Relaxed structures: Pmn21 Cu2MgSiS4(010) on R-3m Ge4As2Te7(0001)

2 cells of Cu2MgSiS4(010) on 6 of Ge4As2Te7(0001), with [100] along [10-10]; the film is strained by +1.0% and −4.4% in the plane and +2.1% along its normal. The learned potential PET-MAD placed the film on the substrate, for up to three pairs of terminations. DFT then relaxed up to 6 Å on each side of the interface, with the rest of the substrate held and the rest of the film rigid, and the same atoms of each slab alone.

The interface (12 As, 24 Cu, 24 Ge, 12 Mg, 48 S, 12 Si and 42 Te atoms), relaxed in r2SCAN+rVV10:
174
Lattice="0 7.1746 0 -12.4268 0 0 0 0 56" pbc="T T F"
Te -12.425 0.001 7.396
Te -8.283 0.001 7.396
Te -4.141 0.001 7.396
Te -10.354 3.588 7.396
Te -6.212 3.588 7.396
Te -2.07 3.588 7.396
As -8.284 2.392 8.933
As -4.141 2.392 8.933
As 0.001 2.392 8.933
As -10.355 5.979 8.933
As -6.213 5.979 8.933
As -2.07 5.979 8.933
Te -10.351 1.198 10.768
Te -6.209 1.198 10.768
Te -2.067 1.198 10.768
Te -12.422 4.785 10.768
Te -8.28 4.785 10.768
Te -4.138 4.785 10.768
Ge -8.285 0 12.433
Ge -4.142 0 12.433
Ge 0 0 12.433
Ge -10.356 3.587 12.433
Ge -6.213 3.587 12.433
Ge -2.071 3.587 12.433
Te -8.285 2.392 14.229
Te -4.142 2.392 14.229
Te 0 2.392 14.229
Te -10.356 5.979 14.229
Te -6.213 5.979 14.229
Te -2.071 5.979 14.229
Ge -10.356 1.196 15.942
Ge -6.213 1.196 15.942
Ge -2.071 1.196 15.942
Ge -8.285 4.783 15.942
Ge -4.142 4.783 15.942
Ge 0 4.783 15.942
Te -8.285 0 17.702
Te -4.142 0 17.702
Te 0 0 17.702
Te -10.356 3.587 17.702
Te -6.213 3.587 17.702
Te -2.071 3.587 17.702
Ge -8.285 2.392 19.463
Ge -4.142 2.392 19.463
Ge 0 2.392 19.463
Ge -10.356 5.979 19.463
Ge -6.213 5.979 19.463
Ge -2.071 5.979 19.463
Te -10.356 1.196 21.175
Te -6.213 1.196 21.175
Te -2.071 1.196 21.175
Te -8.285 4.783 21.175
Te -4.142 4.783 21.175
Te 0 4.783 21.175
Ge -8.285 0 22.971
Ge -4.142 0 22.971
Ge 0 0 22.971
Ge -10.356 3.587 22.971
Ge -6.213 3.587 22.971
Ge -2.071 3.587 22.971
Te -10.351 5.971 24.638
Te -12.425 2.389 24.689
Te -8.302 2.388 24.668
Te -4.133 2.384 24.651
Te -6.213 5.975 24.667
Te -2.083 5.98 24.652
As -10.361 1.244 26.516
As -6.229 1.209 26.5
As -2.068 1.229 26.517
As -8.276 4.812 26.492
As -4.149 4.811 26.494
As -0.015 4.787 26.48
Te -4.179 0.002 27.978
Te -10.388 3.593 27.95
Te -6.225 3.603 28.038
Te -2.043 3.603 28.012
Te -8.239 0.012 28.05
Te -0.022 0.019 28.099
S -10.056 1.875 30.996
S -3.851 1.902 30.95
S -10.059 5.305 30.991
S -3.85 5.285 30.955
Cu -12.182 1.77 31.542
Cu -5.958 1.796 31.567
Cu -12.182 5.413 31.551
Cu -5.959 5.39 31.563
S -7.218 3.593 31.909
S -0.989 3.591 31.871
Si -9.382 3.591 32.038
Si -3.156 3.593 32.02
Mg -3.217 0.006 32.301
Mg -9.403 0.002 32.352
S -6.942 0.005 32.455
S -0.753 0.006 32.467
S -10.005 3.596 34.1
S -3.773 3.593 34.087
Mg -0.034 3.594 34.143
Mg -6.229 3.596 34.163
Si -6.254 0.007 34.49
S -4.124 0.007 34.548
Si -0.053 0.007 34.497
S -10.349 0.008 34.573
Cu -9.287 1.857 35.394
Cu -3.076 1.853 35.394
Cu -9.285 5.335 35.392
Cu -3.074 5.335 35.391
S -7.023 1.712 35.507
S -0.812 1.716 35.51
S -7.021 5.479 35.51
S -0.811 5.473 35.512
S -10.128 1.92 37.54
S -3.915 1.92 37.54
S -10.125 5.271 37.538
S -3.911 5.271 37.538
Cu -12.408 1.765 37.645
Cu -6.195 1.765 37.645
Cu -12.401 5.421 37.649
Cu -6.187 5.421 37.649
S -7.215 3.595 38.539
S -1.002 3.595 38.539
Si -9.351 3.595 38.602
Si -3.137 3.595 38.602
Mg -9.353 0.008 38.811
Mg -3.14 0.008 38.811
S -6.913 0.007 38.928
S -0.699 0.007 38.928
S -10.019 3.596 40.633
S -3.806 3.596 40.633
Mg -6.245 3.595 40.755
Mg -0.031 3.595 40.755
S -10.326 0.008 41.025
Si -6.247 0.009 40.96
S -4.112 0.008 41.025
Si -0.034 0.009 40.96
Cu -9.299 1.838 41.915
Cu -3.085 1.838 41.915
Cu -9.297 5.353 41.916
Cu -3.084 5.353 41.916
S -7.024 1.684 42.023
S -0.81 1.684 42.023
S -7.021 5.507 42.025
S -0.807 5.507 42.025
S -10.144 1.893 44.038
S -3.931 1.893 44.038
S -10.142 5.308 44.037
S -3.928 5.308 44.037
Cu -12.414 1.728 44.177
Cu -6.2 1.728 44.177
Cu -12.41 5.465 44.184
Cu -6.196 5.465 44.184
Si -9.374 3.6 45.046
S -7.241 3.597 44.989
Si -3.16 3.6 45.046
S -1.028 3.597 44.989
Mg -9.37 0.012 45.401
Mg -3.157 0.012 45.401
S -6.91 0.012 45.496
S -0.696 0.012 45.496
S -10.081 3.598 47.065
S -3.867 3.598 47.065
Mg -6.353 3.599 47.255
Mg -0.139 3.599 47.255
Si -6.271 0.012 47.568
Si -0.058 0.012 47.568
S -10.323 0.01 47.689
S -4.11 0.01 47.689
Cu -9.027 1.82 47.871
Cu -2.814 1.82 47.871
Cu -9.023 5.375 47.874
Cu -2.809 5.375 47.874
S -6.972 1.704 48.629
S -0.758 1.704 48.629
S -6.968 5.494 48.63
S -0.755 5.494 48.63

The strained slab of Pmn21 Cu2MgSiS4(010) alone (24 Cu, 12 Mg, 48 S and 12 Si atoms), relaxed in r2SCAN+rVV10:
96
Lattice="0 7.1746 0 -12.4268 0 0 0 0 30.72" pbc="T T F"
S -10.075 1.897 6.511
S -3.862 1.897 6.511
S -10.075 5.3 6.51
S -3.862 5.3 6.51
Cu -12.151 1.793 7.231
Cu -5.938 1.793 7.231
Cu -12.151 5.403 7.23
Cu -5.938 5.403 7.23
S -7.216 3.598 7.454
S -1.003 3.598 7.454
Si -9.388 3.599 7.571
Si -3.175 3.599 7.571
Mg -9.45 0.011 7.885
Mg -3.236 0.011 7.885
S -6.973 0.011 8.059
S -0.76 0.011 8.059
S -10.008 3.599 9.643
S -3.794 3.599 9.643
Mg -6.255 3.599 9.734
Mg -0.041 3.599 9.734
S -10.351 0.011 10.135
Si -6.271 0.011 10.088
S -4.138 0.011 10.135
Si -0.057 0.011 10.088
Cu -9.302 1.869 10.967
Cu -3.089 1.869 10.967
Cu -9.3 5.329 10.965
Cu -3.087 5.329 10.965
S -7.036 1.72 11.095
S -0.823 1.72 11.095
S -7.035 5.478 11.097
S -0.821 5.478 11.097
S -10.133 1.922 13.119
S -3.92 1.922 13.119
S -10.13 5.273 13.116
S -3.917 5.273 13.116
Cu -12.414 1.768 13.224
Cu -6.2 1.768 13.224
Cu -12.406 5.424 13.228
Cu -6.193 5.424 13.228
S -7.221 3.598 14.117
S -1.007 3.598 14.117
Si -9.356 3.597 14.181
Si -3.143 3.597 14.181
Mg -9.359 0.01 14.389
Mg -3.145 0.01 14.389
S -6.918 0.009 14.507
S -0.705 0.009 14.507
S -10.024 3.598 16.211
S -3.811 3.598 16.211
Mg -6.25 3.597 16.333
Mg -0.037 3.597 16.333
Si -6.253 0.011 16.538
Si -0.039 0.011 16.538
S -10.331 0.01 16.604
S -4.118 0.01 16.604
Cu -9.304 1.84 17.494
Cu -3.09 1.84 17.494
Cu -9.302 5.355 17.495
Cu -3.089 5.355 17.495
S -7.029 1.686 17.602
S -0.815 1.686 17.602
S -7.026 5.509 17.604
S -0.812 5.509 17.604
S -10.149 1.895 19.616
S -3.936 1.895 19.616
S -10.147 5.31 19.615
S -3.933 5.31 19.615
Cu -12.419 1.73 19.756
Cu -6.205 1.73 19.756
Cu -12.415 5.468 19.763
Cu -6.202 5.468 19.763
Si -9.379 3.602 20.625
S -7.247 3.6 20.568
Si -3.166 3.602 20.625
S -1.033 3.6 20.568
Mg -9.376 0.015 20.979
Mg -3.162 0.015 20.979
S -6.915 0.015 21.074
S -0.702 0.015 21.074
S -10.086 3.601 22.644
S -3.873 3.601 22.644
Mg -6.358 3.601 22.834
Mg -0.144 3.601 22.834
Si -6.277 0.015 23.147
Si -0.063 0.015 23.147
S -10.328 0.012 23.267
S -4.115 0.012 23.267
Cu -9.032 1.822 23.45
Cu -2.819 1.822 23.45
Cu -9.028 5.377 23.452
Cu -2.815 5.377 23.452
S -6.977 1.706 24.207
S -0.764 1.706 24.207
S -6.973 5.496 24.208
S -0.76 5.496 24.208
